Relaxed structures from a DFT study of these cases:
- bis(cyclopentadienyl)ruthenium adsorbed on a full inhibitor layer of butylphosphonic acid (bound by BuPO3H2 + OH* → PC4H10O3* + H2O; 3.4 per nm²) on amorphous SiO2 with 4.1 OH per nm²
- the reaction [C4H9O3P]H* + RuCp2 → [C4H9O3P]Ru(C5H5)* + CpH (RuCp2 = bis(cyclopentadienyl)ruthenium) at a full inhibitor layer of butylphosphonic acid (bound by BuPO3H2 + OH* → PC4H10O3* + H2O; 3.4 per nm²) on amorphous SiO2 with 4.1 OH per nm²
- the reaction O-H* + RuCp2 → O-Ru(C5H5)* + CpH (RuCp2 = bis(cyclopentadienyl)ruthenium) at a full inhibitor layer of butylphosphonic acid (bound by BuPO3H2 + OH* → PC4H10O3* + H2O; 3.4 per nm²) on amorphous SiO2 with 4.1 OH per nm²
- bis(cyclopentadienyl)ruthenium adsorbed on a full inhibitor layer of butylphosphonic acid (bound by BuPO3H2 + OH* → PC4H10O3* + H2O; 3.4 per nm²), less one molecule per cell, on amorphous SiO2 with 4.1 OH per nm²
- the reaction [C4H9O3P]H* + RuCp2 → [C4H9O3P]Ru(C5H5)* + CpH (RuCp2 = bis(cyclopentadienyl)ruthenium) at a full inhibitor layer of butylphosphonic acid (bound by BuPO3H2 + OH* → PC4H10O3* + H2O; 3.4 per nm²), less one molecule per cell, on amorphous SiO2 with 4.1 OH per nm²
- the reaction O-H* + RuCp2 → O-Ru(C5H5)* + CpH (RuCp2 = bis(cyclopentadienyl)ruthenium) at a full inhibitor layer of butylphosphonic acid (bound by BuPO3H2 + OH* → PC4H10O3* + H2O; 3.4 per nm²), less one molecule per cell, on amorphous SiO2 with 4.1 OH per nm²

They can include metastable forms and reference structures, such as a clean host or a free molecule. Learned potentials proposed many of the starting structures, and made any amorphous part.

A slab (C26H58O68P4RuSi29), relaxed in r2SCAN+rVV10 with the first 34 atoms held:
186
Lattice="12.0481 0 0 -0.1842 12.0409 0 0 0 30" pbc="T T F"
H 6.495 8.504 6
H 1.397 2.37 6.221
H 5.891 4.253 6.189
H 11.44 11.547 6.236
O 0.269 11.591 6.618
O 0.771 2.226 6.933
O 8.161 3.645 7.092
H 10.633 4.226 7.212
Si 6.606 3.958 7.436
Si 6.571 8.685 7.449
Si 0.771 0.764 7.654
O 7.192 10.182 7.744
H 2.94 4.14 7.884
Si 9.444 3.98 8.027
O 5.941 2.668 8.148
O 7.549 7.546 8.092
O 5.076 8.57 8.086
O 2.237 0.405 8.21
O 6.488 5.182 8.481
O 9.145 0.083 8.704
O 11.695 0.874 8.784
O 9.067 5.368 8.81
O 3.884 10.753 8.875
O 9.703 2.679 8.951
Si 7.654 6.183 8.968
Si 7.948 10.878 9.001
Si 3.326 0.06 9.346
Si 10.2 1.178 9.301
Si 4.285 9.267 9.312
O 8.806 9.659 9.647
O 2.968 8.441 9.835
O 6.863 11.426 10.101
O 5.329 9.28 10.562
O 2.308 11.819 10.685
Si 2.993 4.302 9.329
O 2.99 5.897 9.466
O 4.468 1.167 9.663
Si 5.346 2.527 9.654
O 4.363 3.752 9.984
O 1.788 3.599 10.154
O 7.321 6.452 10.523
Si 2.858 7.027 10.582
O 6.522 2.677 10.77
O 10.331 1.095 10.904
Si 9.213 9.481 11.21
O 1.426 6.812 11.313
O 10.71 9.989 11.461
O 11.724 3.282 11.553
O 4.151 7.03 11.572
Si 1.293 3.318 11.674
O 9.022 7.971 11.735
Si 7.105 11.478 11.716
O 9.035 3.172 11.768
Si 10.451 2.365 11.917
Si 4.987 8.393 11.92
O 7.881 0.892 12.04
Si 7.585 2.468 11.965
Si 7.692 7.074 11.962
Si 2.008 0.292 12.135
O 8.221 10.394 12.086
O 1.96 1.926 12.214
O 0.325 11.813 12.34
O 6.43 7.954 12.514
O 1.692 4.577 12.648
Si 1.184 6.125 12.766
Si 11.441 10.584 12.77
O 5.9 11.248 12.774
O 3.996 9.239 12.88
O 8.039 5.92 13.027
O 11.707 6.172 13.337
O 0.278 9.347 13.314
O 2.751 11.611 13.255
O 10.762 1.8 13.391
O 7.027 2.86 13.456
O 1.947 7.165 13.774
O 10.379 11.211 13.844
H 5.583 4.523 13.884
Si 3.374 10.282 13.958
O 5.267 5.395 14.17
Si 10.238 0.668 14.402
Si 1.155 8.479 14.363
Si 5.951 11.331 14.429
O 9.309 4.168 14.517
Si 8.606 5.63 14.511
O 8.681 0.998 14.657
Si 7.348 1.905 14.762
O 6.142 0.843 14.873
Si 11.311 6.51 14.897
O 2.285 9.501 14.894
O 4.549 10.73 14.949
O 9.713 6.732 14.964
H 6.062 8.094 15.013
O 7.174 10.457 15.001
H 10.03 4.035 15.144
H 4.376 7.685 15.357
O 0.063 7.849 15.398
O 7.357 5.698 15.553
P 5.776 5.831 15.609
C 5.406 7.567 15.711
H 7.752 10.797 15.696
O 11.024 0.85 15.808
O 11.791 5.219 15.762
O 7.373 2.83 16.084
H 11.452 10.29 16.63
O 5.204 5.05 16.727
C 5.562 8.121 17.133
H 7.721 8.223 17.09
H 5.366 9.195 17.092
H 2.21 5.315 17.225
H 0.618 11.455 17.169
O 9.102 11.687 17.206
P 10.708 0.296 17.279
O 0.204 3.42 17.387
H 5.333 3.686 17.414
P 11.918 4.944 17.365
C 11.703 11 17.428
H 1.31 6.807 17.517
H 8.517 0.264 17.557
P 7.081 2.491 17.628
H 4.83 11.909 17.661
H 11.617 2.746 17.774
O 5.569 2.789 17.822
C 1.4 5.757 17.816
H 4.789 7.687 17.773
C 6.93 7.874 17.764
O 7.386 1.066 17.937
H 8.14 4.583 17.854
H 7.09 6.798 17.893
H 2.57 10.46 17.905
O 10.704 5.4 18.059
O 10.828 1.417 18.245
H 2.947 2.665 18.45
H 10.209 8.882 18.389
C 8.068 3.697 18.491
C 4.493 11.398 18.55
H 9.08 3.288 18.568
H 0.576 9.561 18.69
C 3.286 10.648 18.69
C 11.802 10.281 18.774
H 7.023 9.646 19.007
H 3.83 5.803 19.104
C 7.053 8.561 19.115
C 10.548 9.531 19.206
C 1.698 5.653 19.313
H 3.026 7.346 19.334
H 0.771 1.355 19.36
C 2.808 2.285 19.45
H 9.734 10.237 19.395
H 0.062 10.992 19.547
H 1.713 4.602 19.617
H 7.985 8.293 19.612
C 3.031 6.301 19.668
H 6.524 4.516 19.751
H 6.225 8.279 19.772
C 5.176 11.374 19.804
C 1.663 1.574 19.925
C 7.526 4.087 19.867
H 8.607 5.939 19.866
H 0.889 6.129 19.876
C 3.22 10.159 20.034
H 6.119 11.856 20.009
Ru 3.44 0.302 20.066
H 11.585 7.944 20.25
C 10.814 8.693 20.448
C 3.739 2.397 20.53
H 4.705 2.874 20.482
H 7.416 3.198 20.499
C 8.437 5.102 20.55
H 2.43 9.556 20.457
H 9.422 4.654 20.71
C 4.392 10.606 20.72
H 9.921 8.159 20.776
C 3.328 6.24 21.158
C 1.889 1.238 21.294
H 11.155 9.318 21.278
H 4.281 6.719 21.394
H 3.373 5.205 21.504
C 3.17 1.747 21.67
H 6.889 6.087 21.705
H 2.55 6.749 21.734
H 4.64 10.399 21.75
H 1.206 0.703 21.936
C 7.856 5.602 21.864
H 8.517 6.327 22.342
H 3.628 1.657 22.642
H 7.701 4.78 22.567

A slab (C26H58O68P4RuSi29), relaxed in r2SCAN+rVV10 with the first 34 atoms held:
186
Lattice="12.0481 0 0 -0.1842 12.0409 0 0 0 30" pbc="T T F"
H 6.495 8.504 6
H 1.397 2.37 6.221
H 5.891 4.253 6.189
H 11.44 11.547 6.236
O 0.269 11.591 6.618
O 0.771 2.226 6.933
O 8.161 3.645 7.092
H 10.633 4.226 7.212
Si 6.606 3.958 7.436
Si 6.571 8.685 7.449
Si 0.771 0.764 7.654
O 7.192 10.182 7.744
H 2.94 4.14 7.884
Si 9.444 3.98 8.027
O 5.941 2.668 8.148
O 7.549 7.546 8.092
O 5.076 8.57 8.086
O 2.237 0.405 8.21
O 6.488 5.182 8.481
O 9.145 0.083 8.704
O 11.695 0.874 8.784
O 9.067 5.368 8.81
O 3.884 10.753 8.875
O 9.703 2.679 8.951
Si 7.654 6.183 8.968
Si 7.948 10.878 9.001
Si 3.326 0.06 9.346
Si 10.2 1.178 9.301
Si 4.285 9.267 9.312
O 8.806 9.659 9.647
O 2.968 8.441 9.835
O 6.863 11.426 10.101
O 5.329 9.28 10.562
O 2.308 11.819 10.685
Si 3.002 4.3 9.331
O 2.995 5.894 9.475
O 4.468 1.167 9.663
Si 5.353 2.522 9.655
O 4.37 3.748 9.987
O 1.795 3.599 10.158
O 7.324 6.454 10.524
Si 2.854 7.028 10.584
O 6.544 2.658 10.751
O 10.35 1.107 10.904
Si 9.209 9.481 11.21
O 1.414 6.808 11.309
O 10.707 9.996 11.454
O 11.739 3.295 11.575
O 4.139 7.035 11.586
Si 1.307 3.318 11.679
O 9.028 7.971 11.732
Si 7.112 11.488 11.715
O 9.048 3.184 11.764
Si 10.459 2.375 11.92
Si 4.993 8.394 11.924
O 7.915 0.891 12.033
Si 7.598 2.47 11.959
Si 7.699 7.071 11.965
Si 2.008 0.292 12.134
O 8.208 10.384 12.086
O 1.97 1.926 12.219
O 0.321 11.821 12.346
O 6.434 7.952 12.516
O 1.728 4.583 12.651
Si 1.179 6.12 12.761
Si 11.426 10.598 12.765
O 5.895 11.275 12.766
O 4.012 9.241 12.892
O 8.064 5.931 13.034
O 0.265 9.362 13.321
O 2.747 11.606 13.252
O 10.757 1.804 13.395
O 7.032 2.861 13.428
O 11.715 6.125 13.364
O 1.942 7.169 13.765
O 10.343 11.223 13.82
Si 3.378 10.286 13.96
H 4.333 5.312 14.199
O 5.254 5.596 14.238
Si 10.208 0.679 14.395
Si 1.147 8.485 14.358
Si 5.941 11.374 14.419
Si 8.562 5.625 14.536
O 9.195 4.15 14.629
O 8.671 1.046 14.703
Si 7.329 1.959 14.752
O 6.129 0.882 14.856
Si 11.317 6.485 14.917
O 2.286 9.498 14.89
O 4.546 10.756 14.95
O 9.722 6.689 15.005
O 7.173 10.506 14.992
H 6.022 8.233 15.149
O 0.056 7.847 15.386
H 9.489 3.987 15.572
O 7.306 5.84 15.56
P 5.746 5.975 15.707
H 4.382 7.874 15.688
H 7.706 10.853 15.717
O 11.009 0.787 15.804
O 11.902 5.293 15.865
C 5.441 7.719 15.921
O 7.295 2.877 16.096
H 11.342 10.222 16.354
O 5.158 5.124 16.767
H 7.901 8.359 17.028
O 0.303 3.221 17.116
O 9.981 4.202 17.113
H 5.033 3.54 17.196
P 11.44 4.484 17.156
P 10.732 0.197 17.255
C 5.761 8.286 17.306
H 5.571 9.362 17.268
C 11.537 10.749 17.293
H 0.527 11.098 17.263
O 9.069 11.733 17.297
P 6.783 2.427 17.543
O 5.23 2.6 17.481
H 8.477 0.325 17.56
H 11.901 2.43 17.564
H 4.445 11.754 17.696
O 7.184 1.019 17.822
C 7.185 8.042 17.796
H 7.349 6.969 17.943
H 1.985 5.067 18.023
H 1.528 6.758 17.954
H 5.058 7.875 18.034
H 7.921 4.417 18.125
O 11.101 1.246 18.24
H -0.048 8.975 18.385
H 10.293 9.384 18.394
H 2.26 10.333 18.419
H 2.769 2.644 18.548
C 1.403 5.838 18.536
C 11.297 9.813 18.48
C -0.082 5.449 18.565
C 7.443 3.625 18.704
H 11.315 6.323 18.667
C 4.248 11.335 18.67
H 7.423 9.863 18.951
H 9.242 2.514 19.113
C 7.45 8.782 19.101
C 3.086 10.599 19.06
H 6.592 4.066 19.231
H 4.032 5.822 19.307
H 11.766 4.804 19.429
H 3.498 7.492 19.521
H 8.424 8.52 19.52
C 2.722 2.329 19.578
H 0.704 1.37 19.717
C 8.446 3.006 19.677
H 6.689 8.538 19.847
C 11.468 10.46 19.85
C 5.109 11.427 19.806
H 6.066 11.924 19.82
C 1.97 6.017 19.941
C 3.418 6.481 19.927
H 0.386 10.973 19.896
H 9.477 4.856 19.991
H 10.706 11.235 19.989
C 1.63 1.645 20.197
Ru 3.416 0.379 20.259
H 7.955 2.227 20.271
H 4.7 2.983 20.401
C 3.225 10.243 20.439
H 1.89 5.059 20.467
H 1.352 6.731 20.497
C 3.747 2.502 20.559
C 9.065 4.045 20.602
H 10.931 2.972 20.861
H 3.843 6.495 20.933
H 0.09 8.664 20.861
C 4.48 10.752 20.897
H 10.399 8.937 20.971
C 11.371 9.436 20.971
H 2.516 9.678 21.025
H 8.288 4.5 21.227
C 10.157 3.44 21.475
C 1.982 1.392 21.559
C 3.29 1.923 21.784
H 11.506 9.9 21.949
H 4.88 10.647 21.894
H 9.749 2.663 22.127
H 10.634 4.189 22.11
H 1.364 0.893 22.29
H 3.837 1.898 22.714

A slab (C16H48O68P4Si29), relaxed in r2SCAN+rVV10 with the first 34 atoms held:
165
Lattice="12.0481 0 0 -0.1842 12.0409 0 0 0 30" pbc="T T F"
H 6.495 8.504 6
H 1.397 2.37 6.221
H 5.891 4.253 6.189
H 11.44 11.547 6.236
O 0.269 11.591 6.618
O 0.771 2.226 6.933
O 8.161 3.645 7.092
H 10.633 4.226 7.212
Si 6.606 3.958 7.436
Si 6.571 8.685 7.449
Si 0.771 0.764 7.654
O 7.192 10.182 7.744
H 2.94 4.14 7.884
Si 9.444 3.98 8.027
O 5.941 2.668 8.148
O 7.549 7.546 8.092
O 5.076 8.57 8.086
O 2.237 0.405 8.21
O 6.488 5.182 8.481
O 9.145 0.083 8.704
O 11.695 0.874 8.784
O 9.067 5.368 8.81
O 3.884 10.753 8.875
O 9.703 2.679 8.951
Si 7.654 6.183 8.968
Si 7.948 10.878 9.001
Si 3.326 0.06 9.346
Si 10.2 1.178 9.301
Si 4.285 9.267 9.312
O 8.806 9.659 9.647
O 2.968 8.441 9.835
O 6.863 11.426 10.101
O 5.329 9.28 10.562
O 2.308 11.819 10.685
Si 3.006 4.299 9.329
O 3.005 5.894 9.468
O 4.468 1.166 9.661
Si 5.355 2.519 9.656
O 4.373 3.747 9.988
O 1.797 3.601 10.155
O 7.323 6.453 10.524
Si 2.856 7.026 10.578
O 6.542 2.65 10.756
O 10.349 1.107 10.903
Si 9.204 9.48 11.212
O 1.413 6.803 11.294
O 10.698 10.002 11.463
O 11.737 3.295 11.565
O 4.138 7.034 11.585
Si 1.305 3.318 11.674
O 9.026 7.969 11.732
Si 7.109 11.488 11.716
O 9.046 3.184 11.758
Si 10.458 2.377 11.916
Si 4.992 8.392 11.922
O 7.922 0.887 12.038
Si 7.599 2.465 11.961
Si 7.697 7.069 11.964
Si 2.005 0.292 12.133
O 8.199 10.378 12.089
O 1.969 1.927 12.216
O 0.317 11.826 12.342
O 6.431 7.948 12.516
O 1.723 4.582 12.647
Si 1.175 6.121 12.747
Si 11.421 10.606 12.771
O 5.89 11.282 12.765
O 4.01 9.24 12.89
O 8.061 5.928 13.033
O 11.707 6.132 13.338
O 0.258 9.368 13.326
O 2.739 11.603 13.252
O 10.754 1.815 13.393
O 7.04 2.853 13.433
O 1.936 7.168 13.753
O 10.347 11.237 13.832
Si 3.375 10.284 13.958
H 4.36 5.193 14.214
O 5.265 5.527 14.24
Si 10.224 0.696 14.409
Si 1.142 8.482 14.353
Si 5.936 11.376 14.419
Si 8.56 5.616 14.533
O 9.189 4.14 14.616
O 8.685 1.05 14.73
Si 7.338 1.959 14.763
O 6.14 0.881 14.861
Si 11.316 6.475 14.896
O 2.287 9.488 14.886
O 4.542 10.756 14.947
O 9.723 6.675 15.006
O 7.166 10.506 14.999
H 5.981 8.199 15.097
O 0.057 7.831 15.38
H 9.51 3.964 15.551
O 7.31 5.842 15.563
H 4.343 7.808 15.619
P 5.746 5.943 15.703
H 7.726 10.89 15.684
O 11.057 0.825 15.797
O 11.907 5.264 15.815
C 5.402 7.687 15.871
O 7.286 2.878 16.104
H 11.361 10.253 16.299
O 5.174 5.107 16.781
H 7.808 8.552 16.955
O 0.404 3.256 17.138
O 10.027 4.097 17.065
P 11.47 4.458 17.118
C 5.687 8.287 17.249
H 5.409 9.344 17.205
C 11.595 10.75 17.246
H 0.602 11.04 17.21
P 10.842 0.235 17.26
H 5.013 3.467 17.252
O 9.175 11.8 17.36
O 5.253 2.544 17.532
H 8.581 0.389 17.616
H -0.016 2.437 17.588
P 6.816 2.433 17.565
C 7.13 8.171 17.728
O 7.267 1.048 17.871
H 1.43 6.861 17.886
H 7.39 7.116 17.871
H 1.957 5.194 18.014
H 5.03 7.816 17.984
H 7.862 4.491 18.08
O 11.294 1.258 18.237
H -0.073 8.93 18.299
H 10.29 9.427 18.324
C 11.315 9.799 18.413
C 11.909 5.507 18.497
C 1.331 5.953 18.491
H 11.226 6.361 18.531
C 7.442 3.686 18.686
H 7.188 10.004 18.888
C 7.334 8.931 19.032
H 9.318 2.713 19.106
H 6.578 4.093 19.218
H 3.941 6.205 19.315
H 11.699 4.903 19.387
H 8.34 8.784 19.432
H 3.233 7.815 19.465
C 8.49 3.156 19.663
H 6.625 8.593 19.792
C 11.513 10.413 19.794
H 9.386 5.082 19.925
C 1.857 6.2 19.902
C 3.249 6.813 19.903
H 0.459 10.87 19.851
H 10.8 11.231 19.938
H 8.06 2.355 20.274
H 1.867 5.245 20.44
H 1.161 6.846 20.447
C 9.02 4.267 20.56
H 0.061 8.604 20.824
H 10.941 3.324 20.911
H 3.651 6.9 20.914
H 10.37 8.9 20.852
C 11.349 9.385 20.903
H 8.199 4.689 21.15
C 10.131 3.784 21.484
H 11.443 9.841 21.89
H 10.55 4.602 22.072
H 9.762 3.027 22.18

A slab (C16H48O68P4Si29), relaxed in r2SCAN+rVV10 with the first 34 atoms held:
165
Lattice="12.0481 0 0 -0.1842 12.0409 0 0 0 30" pbc="T T F"
H 6.495 8.504 6
H 1.397 2.37 6.221
H 5.891 4.253 6.189
H 11.44 11.547 6.236
O 0.269 11.591 6.618
O 0.771 2.226 6.933
O 8.161 3.645 7.092
H 10.633 4.226 7.212
Si 6.606 3.958 7.436
Si 6.571 8.685 7.449
Si 0.771 0.764 7.654
O 7.192 10.182 7.744
H 2.94 4.14 7.884
Si 9.444 3.98 8.027
O 5.941 2.668 8.148
O 7.549 7.546 8.092
O 5.076 8.57 8.086
O 2.237 0.405 8.21
O 6.488 5.182 8.481
O 9.145 0.083 8.704
O 11.695 0.874 8.784
O 9.067 5.368 8.81
O 3.884 10.753 8.875
O 9.703 2.679 8.951
Si 7.654 6.183 8.968
Si 7.948 10.878 9.001
Si 3.326 0.06 9.346
Si 10.2 1.178 9.301
Si 4.285 9.267 9.312
O 8.806 9.659 9.647
O 2.968 8.441 9.835
O 6.863 11.426 10.101
O 5.329 9.28 10.562
O 2.308 11.819 10.685
Si 3 4.297 9.329
O 3.006 5.893 9.458
O 4.472 1.164 9.661
Si 5.353 2.521 9.659
O 4.369 3.747 9.987
O 1.79 3.597 10.15
O 7.332 6.447 10.529
Si 2.859 7.022 10.572
O 6.529 2.654 10.779
O 10.329 1.1 10.905
Si 9.189 9.482 11.217
O 1.419 6.802 11.285
O 10.677 10.015 11.467
O 11.725 3.278 11.556
O 4.146 7.026 11.571
Si 1.294 3.315 11.671
Si 7.085 11.493 11.706
O 9.034 3.17 11.797
O 9.011 7.977 11.752
Si 10.453 2.362 11.929
Si 4.984 8.387 11.918
Si 7.586 2.457 11.986
Si 7.689 7.059 11.976
Si 2.004 0.292 12.134
O 7.905 0.881 12.057
O 8.174 10.378 12.104
O 1.96 1.924 12.21
O 0.316 11.819 12.348
O 6.42 7.937 12.521
O 1.698 4.578 12.636
Si 1.18 6.121 12.74
O 5.838 11.301 12.714
Si 11.421 10.598 12.772
O 3.991 9.239 12.868
O 8.052 5.921 13.051
O 11.702 6.162 13.307
O 0.25 9.353 13.308
O 2.744 11.609 13.254
O 10.767 1.792 13.4
O 7.014 2.829 13.474
O 1.937 7.174 13.741
O 10.342 11.213 13.845
Si 3.366 10.277 13.95
H 5.739 4.365 13.992
O 5.309 5.201 14.244
Si 1.139 8.478 14.343
Si 10.249 0.681 14.433
H 7.966 10.361 14.448
Si 5.928 11.311 14.373
Si 8.568 5.637 14.561
O 8.7 1.008 14.72
O 9.184 4.153 14.658
Si 7.346 1.89 14.795
O 6.163 0.802 14.857
Si 11.329 6.48 14.874
O 2.268 9.5 14.873
O 7.116 10.356 14.898
O 4.546 10.715 14.941
O 9.737 6.697 14.993
H 4.21 7.353 14.976
H 5.799 8.093 15.147
O 0.058 7.837 15.374
H 9.513 4.005 15.592
O 7.325 5.875 15.593
C 5.077 7.436 15.64
O 11.947 5.253 15.745
P 5.74 5.772 15.664
O 11.074 0.814 15.816
O 7.291 2.815 16.123
H 11.507 10.286 16.244
O 5.284 4.972 16.821
H 3.835 8.724 16.799
O 0.386 3.212 17.018
C 4.634 8.007 16.998
O 10.081 4.246 17.115
P 11.551 4.48 17.084
H 6.092 9.57 17.233
C 11.718 10.739 17.217
H 0.72 11.047 17.215
P 10.933 0.203 17.29
H 5.061 3.382 17.318
H 7.492 7.527 17.382
H 0.001 2.409 17.532
O 9.296 11.742 17.465
H 8.663 0.297 17.65
P 6.861 2.347 17.606
O 5.3 2.458 17.605
H 4.192 7.201 17.591
H 2.176 5.522 17.661
C 5.717 8.718 17.807
O 7.328 0.962 17.866
H 7.882 4.422 18.118
O 11.426 1.238 18.238
H 11.901 6.545 18.203
C 6.888 7.841 18.234
H 0.035 8.858 18.151
H 10.404 9.368 18.222
C 11.434 9.724 18.324
C 0.136 5.508 18.413
C 1.648 5.357 18.607
C 7.523 3.586 18.721
H 6.546 6.939 18.749
H 5.237 9.138 18.696
H 1.857 4.32 18.885
H 7.547 8.388 18.911
H 9.436 2.632 18.993
H 4.274 5.803 19.2
H 6.682 3.951 19.317
H 11.657 5.217 19.326
H 2.189 7.322 19.307
C 8.64 3.049 19.613
C 2.21 6.289 19.675
C 11.656 10.242 19.739
H 0.632 10.619 19.833
H 9.508 4.988 19.863
H 11.002 11.099 19.926
C 3.628 5.898 20.075
H 8.263 2.228 20.231
C 9.224 4.142 20.498
H 11.193 3.245 20.62
H 3.628 4.931 20.584
H 1.561 6.265 20.557
H 0.014 8.305 20.624
H 4.073 6.632 20.749
H 10.369 8.793 20.708
C 11.397 9.158 20.776
H 8.454 4.519 21.18
C 10.428 3.648 21.289
H 11.553 9.526 21.791
H 10.878 4.444 21.885
H 10.145 2.842 21.97

A slab (C16H48O68P4Si29), relaxed in r2SCAN+rVV10 with the first 34 atoms held:
165
Lattice="12.0481 0 0 -0.1842 12.0409 0 0 0 30" pbc="T T F"
H 6.495 8.504 6
H 1.397 2.37 6.221
H 5.891 4.253 6.189
H 11.44 11.547 6.236
O 0.269 11.591 6.618
O 0.771 2.226 6.933
O 8.161 3.645 7.092
H 10.633 4.226 7.212
Si 6.606 3.958 7.436
Si 6.571 8.685 7.449
Si 0.771 0.764 7.654
O 7.192 10.182 7.744
H 2.94 4.14 7.884
Si 9.444 3.98 8.027
O 5.941 2.668 8.148
O 7.549 7.546 8.092
O 5.076 8.57 8.086
O 2.237 0.405 8.21
O 6.488 5.182 8.481
O 9.145 0.083 8.704
O 11.695 0.874 8.784
O 9.067 5.368 8.81
O 3.884 10.753 8.875
O 9.703 2.679 8.951
Si 7.654 6.183 8.968
Si 7.948 10.878 9.001
Si 3.326 0.06 9.346
Si 10.2 1.178 9.301
Si 4.285 9.267 9.312
O 8.806 9.659 9.647
O 2.968 8.441 9.835
O 6.863 11.426 10.101
O 5.329 9.28 10.562
O 2.308 11.819 10.685
Si 3.01 4.296 9.33
O 3.014 5.892 9.466
O 4.47 1.163 9.659
Si 5.361 2.515 9.664
O 4.377 3.744 9.99
O 1.797 3.601 10.154
O 7.325 6.46 10.52
Si 2.861 7.024 10.575
O 6.529 2.627 10.793
O 10.349 1.104 10.902
Si 9.196 9.482 11.214
O 1.415 6.804 11.282
O 10.676 10.036 11.463
O 11.726 3.289 11.559
O 4.147 7.028 11.58
Si 1.294 3.316 11.671
O 9.037 7.97 11.738
Si 7.095 11.49 11.71
O 9.032 3.169 11.782
Si 10.45 2.369 11.924
Si 4.994 8.392 11.924
O 7.953 0.862 12.04
Si 7.595 2.434 12
Si 7.696 7.078 11.959
Si 2.013 0.294 12.136
O 8.169 10.358 12.106
O 1.964 1.928 12.212
O 0.328 11.82 12.358
O 6.45 7.983 12.494
O 1.699 4.584 12.641
Si 1.155 6.122 12.733
O 5.858 11.329 12.74
Si 11.428 10.601 12.773
O 4 9.242 12.873
O 8.034 5.926 13.022
O 11.677 6.156 13.301
O 0.249 9.339 13.285
O 2.759 11.614 13.254
O 10.764 1.799 13.393
O 7.044 2.761 13.492
O 1.92 7.16 13.743
O 10.366 11.213 13.86
H 4.428 5.596 14.023
Si 3.37 10.276 13.951
O 5.114 6.219 14.293
Si 1.128 8.475 14.336
Si 10.289 0.687 14.446
H 7.939 10.279 14.415
Si 5.943 11.298 14.4
Si 8.534 5.611 14.522
O 9.178 4.148 14.577
O 8.745 0.983 14.772
Si 7.384 1.87 14.827
Si 11.293 6.481 14.865
O 2.257 9.501 14.86
O 7.112 10.306 14.904
O 6.215 0.766 14.952
O 9.698 6.672 15
O 4.546 10.71 14.952
O 0.029 7.836 15.357
H 9.576 3.904 15.47
O 7.267 5.852 15.533
P 5.701 5.877 15.734
O 11.197 0.852 15.776
O 11.908 5.266 15.756
O 7.384 2.813 16.143
H 5.892 8.174 16.144
O 5.114 4.636 16.273
H 3.313 7.066 16.341
H 11.205 10.168 16.376
H 0.75 10.879 16.641
C 5.443 7.35 16.708
H 3.765 8.683 16.827
O 10.233 3.72 16.87
P 11.566 4.37 17.023
C 3.959 7.629 17.027
O 0.719 3.406 17.124
C 11.817 10.717 17.099
P 11.23 0.284 17.268
H 5.128 3.197 17.275
H 0.445 2.486 17.528
H 6.035 7.246 17.623
P 7.09 2.555 17.685
O 9.599 11.978 17.684
O 5.525 2.45 17.785
H 9.04 0.609 17.893
H 6.986 4.874 18.05
O 11.98 1.249 18.115
H 0.074 8.868 18.133
O 7.759 1.343 18.209
H 3.035 5.222 18.198
H 8.619 4.245 18.273
H 10.864 6.258 18.281
C 11.634 5.49 18.419
H 0.559 5.992 18.39
C -0.096 9.918 18.399
C 7.567 4.068 18.504
C 3.548 7.32 18.465
H 2.519 7.67 18.598
H 4.662 5.477 18.8
H 1.986 10.298 18.758
C 3.637 5.851 18.859
H 11.003 9.946 18.944
H 4.158 7.926 19.145
C 1.037 10.397 19.299
H 0.915 11.463 19.508
C 11.444 4.759 19.748
H 0.134 3.955 19.832
H 10.463 4.271 19.76
H 3.292 5.702 19.884
C 7.312 4.016 20.011
H 6.283 3.694 20.206
H 6.903 6.118 20.184
H 1.213 8.542 20.415
H 7.963 3.263 20.466
H 8.577 5.693 20.48
C 1.098 9.613 20.602
C 7.546 5.372 20.667
H 10.873 6.534 20.825
C 11.568 5.694 20.945
H 0.524 6.132 20.954
H 0.181 9.747 21.181
H 1.935 9.934 21.224
C 7.269 5.354 22.164
H 10.291 4.559 22.273
C 11.299 4.98 22.261
H -0.047 4.157 22.41
H 6.228 5.091 22.363
H 7.462 6.327 22.619
H 7.896 4.617 22.671
H 11.387 5.657 23.112
